Relaxed structures: Ti(0001) on YF3(111) (β-YF3 structure)

The metal film is strained to fit the substrate, and the learned potential PET-MAD placed it. DFT then relaxed the substrate's upper half and the film's two nearest planes, with the rest of the film rigid.

The substrate's slab alone (72 F and 24 Y atoms), relaxed in r2SCAN+rVV10:
96
Lattice="2.4516 7.7232 0 -12.9627 7.7232 0 0 0 28.9341" pbc="T T F"
F -8.694 6.795 5.5
F -0.987 6.795 5.5
F -11.909 9.052 5.818
F -4.202 9.052 5.818
F -0.97 3.662 6.091
F -3.184 5.338 6.112
F -6.226 11.386 6.091
F -8.44 13.062 6.112
Y -10.653 7.451 6.529
Y -2.945 7.451 6.529
F -8.822 8.984 6.56
F -1.115 8.984 6.56
F -5.092 3.462 6.693
F -10.348 11.185 6.693
Y -7.254 7.324 7.004
Y 0.453 7.324 7.004
Y -2.931 3.373 7.166
Y -8.186 11.096 7.166
F -1.231 1.601 7.388
F -5.026 6.955 7.369
F -6.487 9.325 7.388
F -10.282 14.678 7.369
Y 0.62 2.959 7.475
Y -4.636 10.682 7.475
F -6.847 5.274 7.773
F 0.86 5.274 7.773
F -9.194 6.739 8.098
F -1.487 6.739 8.098
F -10.951 8.944 8.188
F -3.244 8.944 8.188
F -1.248 3.982 8.595
F -6.503 11.705 8.595
F -3.597 4.926 8.676
F -8.853 12.649 8.676
F -3.288 2.166 9.217
F -6.89 7.483 9.17
F 0.817 7.483 9.17
F -8.543 9.89 9.217
F -5.745 3.548 9.325
F -11 11.271 9.325
Y -5.464 5.787 9.659
Y -10.72 13.51 9.659
F 0.08 1.859 9.787
F -5.176 9.582 9.787
F -11.321 7.111 9.885
F -3.614 7.111 9.885
Y -1.919 5.577 10.059
Y -7.174 13.301 10.059
Y -10.697 9.302 10.375
Y -2.99 9.302 10.375
F -7.43 5.317 10.629
F 0.277 5.317 10.629
F -8.992 7.761 10.596
F -1.285 7.761 10.596
Y -1.881 1.395 10.816
Y -7.136 9.118 10.815
F -1.585 3.598 11.156
F -6.84 11.321 11.156
F -4.062 4.945 11.255
F -5.725 7.387 11.298
F 1.982 7.387 11.298
F -9.317 12.669 11.255
F -9.019 9.959 11.784
F -1.312 9.959 11.784
F -11.381 10.891 11.873
F -3.674 10.892 11.873
F -9.351 5.908 12.283
F -1.644 5.908 12.283
F -11.125 8.141 12.361
F -3.418 8.141 12.361
F -0.513 1.879 12.712
F -5.769 9.602 12.712
Y -0.274 4.183 13.035
Y -5.529 11.907 13.035
F -6.135 5.537 13.073
F 1.573 5.537 13.073
F -7.584 7.918 13.117
F 0.124 7.918 13.117
Y -4.435 3.765 13.304
Y -9.691 11.488 13.304
Y -5.356 7.541 13.453
Y 2.351 7.541 13.453
F -2.274 3.678 13.788
F -7.53 11.401 13.788
F -3.791 5.882 13.887
Y -9.668 7.421 13.922
Y -1.961 7.421 13.922
F -9.046 13.605 13.887
F -9.432 9.53 14.356
F -1.725 9.53 14.356
F -11.64 11.208 14.4
F -3.933 11.208 14.4
F -8.424 5.815 14.663
F -0.717 5.815 14.663
F -11.624 8.066 14.96
F -3.917 8.066 14.96

The strained film alone (60 Ti atoms), relaxed in r2SCAN+rVV10:
60
Lattice="2.4516 7.7232 0 -12.9627 7.7232 0 0 0 28.9341" pbc="T T F"
Ti -0.59 1.346 17.328
Ti -3.183 2.89 17.328
Ti -5.775 4.435 17.328
Ti -0.637 4.435 17.328
Ti -8.368 5.98 17.328
Ti -3.23 5.98 17.328
Ti -10.96 7.524 17.328
Ti -5.822 7.524 17.328
Ti -0.684 7.524 17.328
Ti -8.415 9.069 17.328
Ti -3.276 9.069 17.328
Ti -11.007 10.613 17.328
Ti -5.869 10.613 17.328
Ti -8.462 12.158 17.328
Ti -11.054 13.703 17.328
Ti -1.379 2.857 19.426
Ti -3.972 4.401 19.426
Ti 1.166 4.401 19.426
Ti -6.564 5.946 19.426
Ti -1.426 5.946 19.426
Ti -9.157 7.491 19.426
Ti -4.019 7.491 19.426
Ti 1.119 7.491 19.426
Ti -11.749 9.035 19.426
Ti -6.611 9.035 19.426
Ti -1.473 9.035 19.426
Ti -9.204 10.58 19.426
Ti -4.066 10.58 19.426
Ti -6.658 12.125 19.426
Ti -9.251 13.669 19.426
Ti -0.638 1.375 21.763
Ti -3.231 2.92 21.763
Ti -5.823 4.464 21.763
Ti -0.685 4.464 21.763
Ti -8.416 6.009 21.763
Ti -3.278 6.009 21.763
Ti 1.86 6.009 21.763
Ti -11.008 7.554 21.763
Ti -5.87 7.554 21.763
Ti -0.732 7.554 21.763
Ti -8.463 9.098 21.763
Ti -3.325 9.098 21.763
Ti -11.055 10.643 21.763
Ti -5.917 10.643 21.763
Ti -8.51 12.188 21.763
Ti -1.518 2.92 24.076
Ti -4.111 4.464 24.076
Ti 1.028 4.464 24.076
Ti -6.703 6.009 24.076
Ti -1.565 6.009 24.076
Ti -9.296 7.554 24.076
Ti -4.158 7.554 24.076
Ti 0.981 7.554 24.076
Ti -11.888 9.098 24.076
Ti -6.75 9.098 24.076
Ti -1.612 9.098 24.076
Ti -9.343 10.643 24.076
Ti -4.204 10.643 24.076
Ti -6.797 12.188 24.076
Ti -9.39 13.732 24.076
